Relaxed point defects in V8C7 (P4332)

Each is one defect in a periodic cell, named by the atoms that it adds and removes. Nearby atoms may have rearranged, and its site needn't be the most stable one. Unless it was free, the lattice is the bulk crystal's, which may come from another functional.

Ga in place of one V atom (C28GaV31), relaxed in r2SCAN:
60
Lattice="8.2999 0 0 0 8.2999 0 8.2999 8.2999 8.2999" pbc="T T T"
V 1.081 7.266 0.874
C 5.188 1.05 1.03
V 1.187 3.115 1.004
C 3.103 3.082 1.005
V 5.018 3.058 1.015
C 5.224 5.153 1.038
C 9.329 5.197 1.046
C 3.103 7.273 1.043
V 5.159 7.301 1.01
V 3.087 5.222 1.07
V 7.308 5.354 1.063
C 7.301 7.267 1.071
V 7.307 9.181 1.086
C 9.331 9.343 1.07
V 3.071 9.286 1.21
V 5.213 5.135 2.949
C 5.193 3.121 3.115
C 9.297 3.121 3.078
V 11.44 3.145 3.145
V 9.31 5.027 3.063
C 7.259 5.191 3.115
C 11.413 5.2 3.121
V 3.284 7.212 3.139
C 7.271 9.343 3.105
C 11.376 9.306 3.116
V 5.234 9.368 3.088
V 9.281 9.515 3.093
C 5.191 7.23 3.151
V 7.096 7.239 3.167
V 7.205 11.44 3.278
V 11.342 9.314 5.023
V 11.248 5.216 5.133
C 9.34 9.333 5.145
V 7.418 5.24 5.167
C 9.332 5.231 5.153
C 7.261 7.257 5.183
C 11.409 7.263 5.186
V 13.461 7.435 5.244
V 7.314 9.307 5.154
C 13.452 9.342 5.228
V 13.434 11.247 5.219
C 7.23 11.443 5.192
V 9.355 11.418 5.193
C 11.416 11.42 5.193
V 9.351 7.288 5.357
V 7.246 11.45 7.106
V 15.515 7.239 7.234
V 11.424 11.583 7.209
C 11.446 13.491 7.225
V 11.467 15.397 7.238
C 13.477 7.265 7.258
Ga 9.57 9.381 7.277
V 13.642 9.369 7.32
C 15.558 9.367 7.299
C 9.328 11.434 7.27
C 13.487 11.408 7.267
V 9.297 13.459 7.299
C 15.553 13.477 7.269
C 9.361 15.561 7.262
V 13.549 13.46 7.428
